Relaxed crystal structures

BiCl2 (Ccce), relaxed in r2SCAN+D4:
{"group": "Ccce", "origin": 1, "cell": {"a": 13.024, "b": 7.304, "c": 7.351}, "sites": [["Bi", "8e", 0.1201, 0, 0], ["Cl", "16i", 0.1193, 0.1652, 0.6673]]}

BiSbCl2 (C2/m), relaxed in r2SCAN+D4:
{"group": "C2/m", "cell": {"a": 12.879, "b": 4.101, "c": 9.968, "beta": 107.96}, "sites": [["Sb", "4i", 0.1724, 0, 0.9982], ["Bi", "4i", 0.2215, 0, 0.3098], ["Cl", "4i", 0.5706, 0, 0.2612], ["Cl", "4i", 0.8728, 0, 0.366]]}

Bi2Cl (C2/m), relaxed in r2SCAN+D4:
{"group": "C2/m", "cell": {"a": 15.209, "b": 4.306, "c": 12.934, "beta": 103.84}, "sites": [["Bi", "4i", 0.3138, 0, 0.9799], ["Bi", "4i", 0.4227, 0, 0.2097], ["Bi", "4i", 0.0431, 0, 0.1537], ["Bi", "4i", 0.1753, 0, 0.3725], ["Cl", "4i", 0.7707, 0, 0.3088], ["Cl", "4i", 0.5932, 0, 0.448]]}

BiZrCl6 (I4/m), relaxed in r2SCAN+D4:
{"group": "I4/m", "cell": {"a": 8.894, "c": 11.574}, "sites": [["Bi", "4e", 0, 0, 0.1383], ["Zr", "4c", 0.5, 0, 0], ["Cl", "16i", 0.3015, 0.0688, 0.1497], ["Cl", "8h", 0.588, 0.2512, 0]]}

Bi4Cl3F (Cm), relaxed in r2SCAN+D4:
{"group": "Cm", "cell": {"a": 12.63, "b": 4.066, "c": 10.14, "beta": 109.09}, "sites": [["Bi", "2a", 0.163, 0, 0.9927], ["Bi", "2a", 0.8397, 0, 0.0123], ["Bi", "2a", 0.2055, 0, 0.3051], ["Bi", "2a", 0.7852, 0, 0.6944], ["F", "2a", 0.6069, 0, 0.2613], ["Cl", "2a", 0.441, 0, 0.7406], ["Cl", "2a", 0.8679, 0, 0.3664], ["Cl", "2a", 0.129, 0, 0.6372]]}

Bi4BrCl3 (Cm), relaxed in r2SCAN+D4:
{"group": "Cm", "cell": {"a": 13.079, "b": 4.184, "c": 10.182, "beta": 108.92}, "sites": [["Bi", "2a", 0.166, 0, 0.9927], ["Bi", "2a", 0.8338, 0, 0.0087], ["Bi", "2a", 0.2136, 0, 0.3067], ["Bi", "2a", 0.7827, 0, 0.6945], ["Cl", "2a", 0.5648, 0, 0.2529], ["Cl", "2a", 0.4313, 0, 0.7423], ["Br", "2a", 0.8764, 0, 0.3751], ["Cl", "2a", 0.1347, 0, 0.6404]]}

BiCl (C2/m), relaxed in r2SCAN:
{"group": "C2/m", "cell": {"a": 13.261, "b": 4.174, "c": 10.193, "beta": 109.5}, "sites": [["Bi", "4i", 0.1672, 0, 0.9933], ["Bi", "4i", 0.2218, 0, 0.3092], ["Cl", "4i", 0.5741, 0, 0.2615], ["Cl", "4i", 0.8685, 0, 0.3633]]}
